Relaxed surfaces of Rh4As2GaGe (Pm)

Miller indices refer to the conventional cell with roughly a = 5.7 Å, b = 3.3 Å, c = 6.3 Å, beta = 90.3°. A slab's termination, or an adsorbate's site, needn't be the most stable one. Unless it was free, the lattice is the bulk crystal's, which may come from another functional.

A (011) slab (8 As, 4 Ga, 4 Ge and 16 Rh atoms), relaxed in r2SCAN+rVV10 with the first 12 atoms held:
32
Lattice="5.605 0 0 0.014 7.1611 0 0 0 25.3302" pbc="T T F"
Rh 5.583 0.277 11.006
Rh 2.829 3.877 11.017
Rh 2.838 0.787 11.285
Rh 5.564 4.431 11.319
Ga 1.105 2.341 12.132
Ge 1.71 5.934 12.139
As 4.607 0.738 13.211
As 3.859 4.282 13.191
Rh 2.829 2.234 14.027
Rh 5.597 5.796 14.017
Rh 5.564 2.789 14.33
Rh 2.852 6.306 14.295
As 3.825 0.385 7.231
As 4.608 3.964 7.284
Rh 5.606 1.834 8.169
Rh 2.821 5.45 8.175
Rh 2.939 2.451 8.385
Rh 5.507 6.058 8.381
Ge 1.744 0.377 9.043
Ga 1.077 3.934 9.066
As 4.574 2.372 10.232
As 3.883 5.926 10.215
Ga 1.111 0.693 15.112
Ge 1.702 4.281 15.098
As 3.919 2.561 16.26
As 4.568 6.17 16.307
Rh 2.784 0.524 17.015
Rh 0.076 4.046 16.996
Rh 5.581 1.093 17.238
Rh 2.867 4.619 17.182
Ge 1.766 2.558 17.899
Ga 1.092 6.146 17.866

A (011) slab (6 As, 3 Ga, 3 Ge and 12 Rh atoms), relaxed in RPBE with the first 14 atoms held:
24
Lattice="5.7026 0 0 0.0177 7.2929 0 0 0 22.4723" pbc="T T F"
As 3.904 0.43 5.97
As 4.677 4.072 6.017
Rh 0.015 1.898 6.908
Rh 2.862 5.587 6.91
Rh 5.59 6.202 7.133
Rh 3.01 2.517 7.15
Ge 1.764 0.41 7.831
Ga 1.108 4.035 7.847
As 4.681 2.421 9.007
As 3.936 6.03 8.987
Rh 5.676 0.281 9.83
Rh 2.888 3.95 9.842
Rh 2.889 0.794 10.11
Rh 5.662 4.514 10.15
Ge 1.708 6.038 10.94
Ga 1.158 2.38 10.962
As 4.618 0.642 12.147
As 3.988 4.261 12.107
Rh 2.837 2.195 12.916
Rh 0.07 5.777 12.878
Rh 2.916 6.351 13.042
Rh 5.67 2.761 13.105
Ga 1.095 0.618 13.761
Ge 1.787 4.259 13.779

A (011) slab (6 As, 3 Ga, 3 Ge and 12 Rh atoms), relaxed in RPBE with the first 14 atoms held:
24
Lattice="5.7026 0 0 0.0177 7.2929 0 0 0 22.4723" pbc="T T F"
Ga 1.098 0.603 6.195
Ge 1.792 4.24 6.176
Rh 5.668 2.747 6.843
Rh 2.931 6.337 6.887
Rh 2.836 2.18 7.055
Rh 0.079 5.762 7.079
As 4.621 0.627 7.82
As 3.995 4.248 7.861
Ga 1.133 2.385 8.994
Ge 1.737 6.044 8.987
Rh 5.662 4.514 9.822
Rh 2.889 0.794 9.862
Rh 5.676 0.281 10.142
Rh 2.888 3.95 10.13
As 4.633 2.405 10.9
As 3.976 6.023 10.93
Ge 1.772 0.355 12.138
Ga 1.098 3.984 12.118
Rh 2.996 2.466 12.781
Rh 5.599 6.15 12.807
Rh 5.699 1.845 12.986
Rh 2.876 5.535 12.993
As 4.672 4.01 13.919
As 3.905 0.373 13.967

A (011) slab with H added as an adsorbate (6 As, 3 Ga, 3 Ge, 1 H and 12 Rh atoms), relaxed in RPBE with the first 14 atoms held:
25
Lattice="5.7026 0 0 0.0177 7.2929 0 0 0 22.4723" pbc="T T F"
Ga 1.098 0.603 6.195
Ge 1.792 4.24 6.176
Rh 5.668 2.747 6.843
Rh 2.931 6.337 6.887
Rh 2.836 2.18 7.055
Rh 0.079 5.762 7.079
As 4.621 0.627 7.82
As 3.995 4.248 7.861
Ga 1.133 2.385 8.994
Ge 1.737 6.044 8.987
Rh 5.662 4.514 9.822
Rh 2.889 0.794 9.862
Rh 5.676 0.281 10.142
Rh 2.888 3.95 10.13
As 4.651 2.409 10.908
As 3.983 6.02 10.94
Ge 1.743 0.335 12.099
Ga 1.103 4.011 12.079
Rh 2.934 2.411 12.848
Rh 5.602 6.149 12.834
Rh 2.874 5.544 13.013
Rh 5.699 1.871 13.083
H 1.539 2.39 13.895
As 4.676 4.056 13.938
As 3.921 0.355 14.002

A (011) slab with H added as an adsorbate (6 As, 3 Ga, 3 Ge, 1 H and 12 Rh atoms), relaxed in RPBE with the first 14 atoms held:
25
Lattice="5.7026 0 0 0.0177 7.2929 0 0 0 22.4723" pbc="T T F"
As 3.904 0.43 5.97
As 4.677 4.072 6.017
Rh 0.015 1.898 6.908
Rh 2.862 5.587 6.91
Rh 5.59 6.202 7.133
Rh 3.01 2.517 7.15
Ge 1.764 0.41 7.831
Ga 1.108 4.035 7.847
As 4.681 2.421 9.007
As 3.936 6.03 8.987
Rh 5.676 0.281 9.83
Rh 2.888 3.95 9.842
Rh 2.889 0.794 10.11
Rh 5.662 4.514 10.15
Ge 1.703 6.04 10.948
Ga 1.134 2.372 10.951
As 4.619 0.631 12.108
As 3.988 4.302 12.081
Rh 0.061 5.804 12.898
Rh 2.878 2.236 12.982
Rh 2.908 6.373 13.053
Rh 5.65 2.782 13.179
Ga 1.094 0.641 13.795
Ge 1.772 4.292 13.8
H 4.172 2.393 14.149

A (011) slab with H added as an adsorbate (6 As, 3 Ga, 3 Ge, 1 H and 12 Rh atoms), relaxed in RPBE with the first 14 atoms held:
25
Lattice="5.7026 0 0 0.0177 7.2929 0 0 0 22.4723" pbc="T T F"
As 3.904 0.43 5.97
As 4.677 4.072 6.017
Rh 0.015 1.898 6.908
Rh 2.862 5.587 6.91
Rh 5.59 6.202 7.133
Rh 3.01 2.517 7.15
Ge 1.764 0.41 7.831
Ga 1.108 4.035 7.847
As 4.681 2.421 9.007
As 3.936 6.03 8.987
Rh 5.676 0.281 9.83
Rh 2.888 3.95 9.842
Rh 2.889 0.794 10.11
Rh 5.662 4.514 10.15
Ge 1.736 6.032 10.914
Ga 1.16 2.379 10.955
As 4.596 0.66 12.108
As 3.967 4.244 12.088
Rh 2.833 2.19 12.927
Rh 5.697 5.806 12.933
Rh 2.898 6.345 13.048
Rh 5.669 2.765 13.096
Ga 1.088 0.623 13.754
Ge 1.783 4.251 13.783
H 5.307 6.112 14.453
